Relaxed structures from a DFT study of one In atom on free-standing monolayer h-BN with a six-atom hole (one ring) whose 6 rim atoms each carry one H

They can include metastable forms and reference structures, such as a clean host or a free molecule. Learned potentials proposed many of the starting structures, and made any amorphous part.

A slab (B33H6InN33, net moment 1 μB), relaxed in r2SCAN+rVV10:
73
Lattice="14.9964 0 0 -7.4982 12.9873 0 0 0 14" pbc="T T F"
H 1.517 0.873 5.487
B 2.482 1.423 5.936
H -0.014 1.935 5.987
N 3.732 0.709 6.06
B 4.975 1.429 6.14
N -0.017 2.936 6.107
N 2.476 2.877 6.064
B 1.232 3.624 6.057
B 3.731 3.602 6.14
N 1.229 5.059 6.087
B -0.024 5.77 6.138
B 2.479 5.771 6.138
N -2.51 11.53 6.144
B -3.759 12.251 6.111
N 6.226 0.711 6.182
N 8.721 0.713 6.232
B 7.472 1.432 6.213
B 9.966 1.436 6.245
B 12.444 1.449 6.244
N 4.975 2.876 6.164
N 7.473 2.876 6.221
N 9.971 2.878 6.237
N 12.467 2.877 6.209
B -1.278 3.608 6.164
B 6.224 3.596 6.203
B 8.72 3.598 6.233
B 11.215 3.603 6.223
N -1.276 5.047 6.172
N 3.725 5.042 6.163
N 6.224 5.038 6.22
N 8.723 5.039 6.236
N 11.221 5.042 6.218
B -2.526 5.766 6.198
B 4.975 5.761 6.205
B 7.473 5.758 6.236
B 9.972 5.762 6.229
N -2.523 7.205 6.194
N -0.024 7.209 6.163
N 2.476 7.208 6.175
N 4.974 7.201 6.227
N 7.474 7.2 6.248
N 9.974 7.202 6.227
B -3.772 7.925 6.205
B -1.273 7.928 6.181
B 1.226 7.929 6.177
B 3.725 7.925 6.217
B 8.725 7.919 6.241
N -3.768 9.363 6.189
N -1.271 9.368 6.181
N 1.226 9.369 6.199
N 3.721 9.363 6.246
N 8.721 9.363 6.243
B -5.016 10.089 6.201
B -2.52 10.089 6.172
B -0.023 10.09 6.19
B 2.474 10.09 6.231
N -4.966 11.505 6.164
N -0.021 11.533 6.194
N 2.469 11.534 6.246
H -5.829 12.02 6.194
B -1.269 12.253 6.17
B 1.224 12.255 6.224
N 11.221 0.719 6.266
H 13.483 0.855 6.259
B 6.224 7.918 6.253
N 6.229 9.361 6.28
B 4.969 10.085 6.285
B 7.475 10.056 6.272
H 7.476 11.251 6.287
N 4.921 11.502 6.319
H 5.792 12.001 6.347
B 3.718 12.251 6.28
In 1.487 2.007 8.513

A slab (B33H6InN33, net moment 1 μB), relaxed in r2SCAN+rVV10:
73
Lattice="14.9964 0 0 -7.4982 12.9873 0 0 0 14" pbc="T T F"
H 1.481 0.863 5.448
H -0.013 1.946 5.397
N -0.014 2.95 5.406
N 2.494 2.886 5.444
N 12.475 2.884 5.448
B -1.265 3.616 5.431
B 1.237 3.616 5.43
N -1.268 5.058 5.445
N 1.239 5.058 5.446
N 3.739 0.728 5.484
N 6.237 0.722 5.499
N 8.73 0.722 5.515
N 11.228 0.728 5.518
H 13.486 0.856 5.488
B 4.992 1.446 5.486
B 7.483 1.444 5.501
B 9.975 1.446 5.502
B 2.517 1.461 5.458
B 12.452 1.459 5.487
N 4.988 2.888 5.477
N 7.484 2.886 5.488
N 9.98 2.887 5.475
B 3.742 3.612 5.464
B 6.237 3.609 5.485
B 8.731 3.608 5.483
B 11.226 3.611 5.463
N 6.235 5.05 5.491
N 8.733 5.05 5.485
N 3.737 5.052 5.471
N 11.23 5.051 5.465
B -2.515 5.774 5.464
B -0.015 5.774 5.452
B 2.487 5.774 5.467
B 4.986 5.771 5.494
B 7.484 5.769 5.499
B 9.982 5.771 5.484
N -2.514 7.214 5.48
N -0.015 7.216 5.471
N 2.484 7.215 5.485
N 4.984 7.212 5.519
N 7.483 7.211 5.521
N 9.983 7.211 5.501
B -3.762 7.933 5.5
B -1.264 7.936 5.483
B 1.234 7.935 5.489
B 3.733 7.93 5.519
B 6.233 7.927 5.545
B 8.734 7.928 5.526
N -3.759 9.372 5.514
N -1.263 9.378 5.498
N 1.233 9.378 5.511
B -5.006 10.095 5.533
B -2.512 10.099 5.506
B -0.016 10.1 5.508
B 2.48 10.096 5.55
N -4.958 11.512 5.525
N -2.505 11.543 5.505
N -0.015 11.543 5.514
H -5.827 12.015 5.531
B -3.755 12.262 5.505
B -1.262 12.265 5.505
B 1.228 12.267 5.534
N 3.728 9.371 5.556
N 6.237 9.372 5.595
N 8.729 9.372 5.553
B 7.484 10.064 5.604
N 2.475 11.542 5.575
B 3.717 12.271 5.63
B 4.976 10.083 5.66
H 7.482 11.26 5.651
N 4.918 11.508 5.786
H 5.79 12.011 5.797
In 4.326 11.281 8.603

A slab (B33H6InN33, net moment 1 μB), relaxed in r2SCAN+rVV10:
73
Lattice="14.9964 0 0 -7.4982 12.9873 0 0 0 14" pbc="T T F"
H 7.51 11.234 5.641
H 1.518 0.868 5.732
B 7.509 10.056 5.842
B 2.543 1.459 5.895
H 0.028 1.942 5.945
N 6.261 9.366 5.946
N 8.755 9.367 5.939
H 5.83 11.993 5.851
N 3.764 0.724 5.965
N 6.261 0.718 6.037
N 8.754 0.718 6.043
N 11.249 0.721 6.038
B 5.016 1.442 6.02
B 7.507 1.44 6.048
B 9.998 1.442 6.044
N 0.012 2.943 6.045
N 2.519 2.884 5.992
N 5.013 2.884 6.042
B 1.266 3.614 6.037
B 3.767 3.608 6.044
N 7.509 7.206 6.028
N 10.009 7.208 6.038
B -3.737 7.931 6.031
B 6.259 7.923 6.021
B 8.759 7.925 6.007
N -3.734 9.368 5.998
B -4.982 10.092 5.966
B -2.487 10.096 6.019
B 5.003 10.086 5.989
N -4.936 11.509 5.977
N -2.481 11.539 6.001
N 4.957 11.509 5.983
H -5.808 12.01 6.023
B -3.733 12.258 5.977
B -1.238 12.261 6.028
B 3.748 12.259 6.023
H 13.518 0.855 6.093
B 12.465 1.462 6.124
N 7.509 2.882 6.057
N 10.005 2.884 6.059
N 12.5 2.886 6.071
B -1.242 3.614 6.068
B 6.262 3.604 6.059
B 8.756 3.605 6.062
B 11.25 3.61 6.062
N 3.763 5.048 6.081
N 6.26 5.046 6.069
N 8.758 5.046 6.06
N 11.256 5.049 6.062
N -1.242 5.054 6.085
N 1.265 5.054 6.084
B -2.49 5.772 6.073
B 0.011 5.771 6.089
B 2.513 5.771 6.088
B 5.011 5.767 6.077
B 7.509 5.765 6.056
B 10.007 5.768 6.055
N -2.488 7.211 6.061
N 0.011 7.213 6.09
N 2.51 7.211 6.093
N 5.01 7.208 6.069
B -1.239 7.933 6.07
B 1.26 7.933 6.089
B 3.759 7.928 6.074
N -1.238 9.374 6.054
N 1.259 9.374 6.079
N 3.756 9.368 6.055
B 0.01 10.096 6.062
B 2.507 10.094 6.064
N 0.01 11.539 6.05
N 2.502 11.538 6.053
B 1.256 12.261 6.052
In 14.116 0.354 8.359

A slab (B33H6InN33, net moment 1 μB), relaxed in r2SCAN+rVV10:
73
Lattice="14.9964 0 0 -7.4982 12.9873 0 0 0 14" pbc="T T F"
H 13.487 0.873 5.735
H 7.496 11.238 5.651
H -5.82 11.996 5.849
B 12.462 1.463 5.902
H -0.02 1.947 5.935
B 7.496 10.06 5.851
N 3.757 0.725 6.048
N 11.241 0.729 5.977
B 9.99 1.446 6.037
N -0.003 2.947 6.043
N 12.486 2.889 5.998
B -1.257 3.619 6.04
N 7.497 7.211 6.045
B 3.746 7.935 6.045
B 6.246 7.929 6.022
B 8.747 7.927 6.033
N 3.743 9.373 6.011
N 6.251 9.371 5.951
N 8.745 9.369 5.954
B -4.994 10.089 5.995
B 2.497 10.1 6.032
B 4.992 10.096 5.979
N -4.948 11.513 5.986
N 2.491 11.543 6.016
N 4.946 11.513 5.992
H 5.817 12.015 6.036
B -3.739 12.263 6.032
B 1.247 12.265 6.046
B 3.742 12.262 5.99
N 6.251 0.722 6.066
N 8.745 0.722 6.058
H 1.489 0.859 6.086
B 5.008 1.446 6.063
B 7.499 1.444 6.072
B 2.54 1.466 6.131
N 2.505 2.891 6.079
N 5.001 2.888 6.082
N 7.497 2.886 6.083
N 9.993 2.888 6.06
B 1.251 3.618 6.073
B 3.755 3.614 6.079
B 6.249 3.609 6.087
B 8.744 3.608 6.082
B 11.238 3.613 6.057
N 6.248 5.05 6.084
N 8.745 5.05 6.09
N -1.256 5.058 6.091
N 1.251 5.058 6.095
N 3.75 5.053 6.081
N 11.243 5.053 6.095
B -2.504 5.775 6.098
B -0.002 5.776 6.098
B 2.5 5.776 6.087
B 4.999 5.773 6.076
B 7.496 5.769 6.077
B 9.994 5.771 6.093
N -2.501 7.215 6.104
N -0.002 7.217 6.101
N 2.498 7.216 6.075
N 4.997 7.213 6.055
N 9.996 7.212 6.082
B -3.75 7.933 6.085
B -1.251 7.937 6.1
B 1.248 7.937 6.082
N -3.747 9.372 6.065
N -1.25 9.378 6.091
N 1.247 9.379 6.068
B -2.498 10.099 6.076
B -0.001 10.1 6.077
N -2.493 11.542 6.067
N -0.001 11.543 6.068
B -1.246 12.265 6.07
In 0.884 0.373 8.349

A slab (B33H6InN33, net moment 1 μB), relaxed in r2SCAN+rVV10:
73
Lattice="14.9964 0 0 -7.4982 12.9873 0 0 0 14" pbc="T T F"
In 6.562 10.665 5.477
H 0.015 1.978 7.635
N 11.254 0.759 7.742
H 13.511 0.89 7.661
B 9.999 1.48 7.749
B 12.478 1.493 7.696
N 10.004 2.921 7.74
N 12.499 2.918 7.692
N 0.012 2.982 7.665
B -1.239 3.649 7.693
B 1.262 3.648 7.725
B 11.251 3.646 7.728
N -1.243 5.09 7.74
N 3.763 0.76 7.832
N 6.262 0.756 7.81
N 8.755 0.755 7.773
H 1.504 0.894 7.805
B 2.539 1.492 7.798
B 5.015 1.479 7.81
B 7.507 1.478 7.784
N 2.518 2.919 7.759
N 5.013 2.921 7.79
N 7.508 2.921 7.775
B 3.766 3.645 7.779
B 6.261 3.643 7.786
B 8.755 3.644 7.764
N 1.264 5.09 7.76
N 3.762 5.086 7.789
N 6.26 5.085 7.795
N 8.757 5.085 7.784
N 11.255 5.085 7.758
B -2.49 5.807 7.771
B 0.01 5.806 7.766
B 2.51 5.806 7.792
B 5.01 5.805 7.807
B 7.509 5.806 7.808
B 10.007 5.807 7.792
N -2.487 7.246 7.818
N 0.01 7.248 7.804
N 2.507 7.246 7.824
N 5.008 7.247 7.84
N 10.009 7.247 7.841
B -1.239 7.969 7.824
B 1.258 7.968 7.823
N -1.237 9.41 7.845
N 1.256 9.41 7.834
B 0.009 10.132 7.832
B 2.502 10.13 7.846
N 4.961 11.541 7.849
N 0.011 11.576 7.82
N 2.503 11.576 7.802
B -1.238 12.298 7.832
B 1.255 12.298 7.794
B 3.748 12.297 7.793
N 7.508 7.248 7.851
B -3.735 7.966 7.858
B 3.753 7.962 7.856
B 6.258 7.962 7.865
B 8.762 7.971 7.887
N -3.728 9.402 7.905
N 3.745 9.401 7.894
N 6.258 9.411 7.934
B -2.486 10.131 7.874
B 4.989 10.116 7.92
N -4.934 11.542 7.929
N -2.481 11.576 7.869
H -5.811 12.034 7.909
B -3.734 12.294 7.877
N 8.763 9.406 7.98
B -4.977 10.124 7.951
H 5.83 12.04 7.961
B 7.518 10.133 8.081
H 7.501 11.246 8.523

A slab (B33H6InN33, net moment 1 μB), relaxed in r2SCAN+rVV10:
73
Lattice="14.9964 0 0 -7.4982 12.9873 0 0 0 14" pbc="T T F"
H 7.534 11.273 5.484
B 7.542 10.161 5.93
N 8.786 9.435 6.05
H 5.852 12.067 6.001
B 3.776 7.99 6.134
B 6.28 7.99 6.134
B 8.784 7.999 6.132
N -3.706 9.431 6.135
N 3.768 9.428 6.087
N 6.281 9.439 6.06
B 5.012 10.143 6.059
B -4.955 10.152 6.097
B 2.525 10.158 6.139
N -4.912 11.57 6.142
N 4.983 11.569 6.117
N 3.786 0.788 6.222
N 6.284 0.784 6.218
N 8.778 0.783 6.222
N 11.276 0.787 6.222
B 2.563 1.52 6.249
B 5.038 1.507 6.227
B 7.53 1.506 6.226
B 10.021 1.508 6.231
N 5.035 2.949 6.234
N 7.531 2.949 6.232
N 10.027 2.949 6.244
B 3.789 3.673 6.239
B 6.284 3.671 6.227
B 8.778 3.672 6.233
N -1.22 5.118 6.248
N 1.286 5.118 6.239
N 3.785 5.114 6.216
N 6.282 5.113 6.212
N 8.78 5.113 6.219
N 11.277 5.113 6.235
B -2.467 5.835 6.226
B 0.033 5.834 6.229
B 2.533 5.834 6.209
B 5.033 5.833 6.196
B 7.531 5.834 6.197
B 10.029 5.835 6.212
N -2.465 7.274 6.193
N 0.033 7.276 6.197
N 2.53 7.274 6.17
N 5.03 7.275 6.155
N 7.531 7.276 6.157
N 10.031 7.275 6.177
B -3.712 7.994 6.165
B -1.216 7.997 6.188
B 1.28 7.996 6.174
N -1.214 9.438 6.177
N 1.279 9.438 6.162
B -2.463 10.16 6.163
B 0.031 10.16 6.179
N -2.458 11.604 6.177
N 0.033 11.604 6.192
N 2.526 11.604 6.178
H -5.79 12.061 6.167
B -3.712 12.321 6.182
B -1.215 12.326 6.197
B 1.278 12.326 6.201
B 3.77 12.325 6.174
H 1.528 0.922 6.257
H 13.535 0.918 6.276
B 12.501 1.521 6.258
H 0.037 2.006 6.344
N 2.541 2.947 6.263
N 12.522 2.946 6.275
N 0.034 3.01 6.317
B -1.217 3.677 6.284
B 1.285 3.677 6.276
B 11.273 3.674 6.252
In 6.55 10.713 8.516

A slab (B33H6InN33, net moment 1 μB), relaxed in r2SCAN+rVV10:
73
Lattice="14.9964 0 0 -7.4982 12.9873 0 0 0 14" pbc="T T F"
H 13.515 0.916 5.487
B 12.556 1.477 5.937
H 5.862 12.047 5.983
N 11.3 0.745 6.065
B 10.045 1.469 6.145
N 12.549 2.916 6.063
B -1.198 3.645 6.117
B 11.305 3.633 6.144
B 2.547 10.12 6.143
N 4.998 11.543 6.104
N 2.536 11.561 6.091
B 1.295 12.287 6.147
B 3.777 12.281 6.058
N 6.307 0.746 6.244
N 8.801 0.744 6.171
B 7.554 1.467 6.217
H 0.036 1.967 6.201
N 7.555 2.909 6.231
N 10.052 2.909 6.169
N 0.051 2.973 6.171
B 1.302 3.637 6.212
B 6.307 3.631 6.249
B 8.804 3.63 6.211
N -1.198 5.087 6.151
N 1.307 5.081 6.199
N 3.806 5.076 6.238
N 6.305 5.073 6.245
N 8.803 5.072 6.228
N 11.301 5.075 6.188
B -2.446 5.8 6.177
B 0.054 5.799 6.18
B 2.554 5.797 6.215
B 5.054 5.793 6.238
B 7.554 5.791 6.241
B 10.054 5.793 6.22
N -2.445 7.241 6.204
N 0.054 7.242 6.19
N 2.554 7.239 6.202
N 5.053 7.236 6.224
N 7.552 7.234 6.244
N 10.052 7.235 6.241
B -3.693 7.958 6.234
B -1.195 7.961 6.2
B 1.302 7.959 6.189
B 3.801 7.956 6.204
B 6.302 7.95 6.228
N -1.195 9.403 6.212
N 1.301 9.401 6.171
N 3.799 9.398 6.175
N 6.305 9.397 6.211
B -2.443 10.124 6.247
B 0.052 10.123 6.188
B 5.047 10.115 6.164
B 7.553 10.091 6.248
N 0.051 11.566 6.188
B -1.194 12.289 6.233
N 3.809 0.752 6.301
H 1.548 0.888 6.31
B 2.583 1.484 6.292
B 5.061 1.47 6.272
N 2.561 2.91 6.259
N 5.057 2.912 6.264
B 3.809 3.635 6.256
B 8.804 7.951 6.254
N -3.691 9.397 6.26
N 8.797 9.397 6.275
B -4.937 10.12 6.295
H 7.548 11.287 6.26
N -4.889 11.536 6.341
N -2.437 11.567 6.265
B -3.686 12.287 6.306
H -5.758 12.041 6.37
In 12.551 0.323 8.513
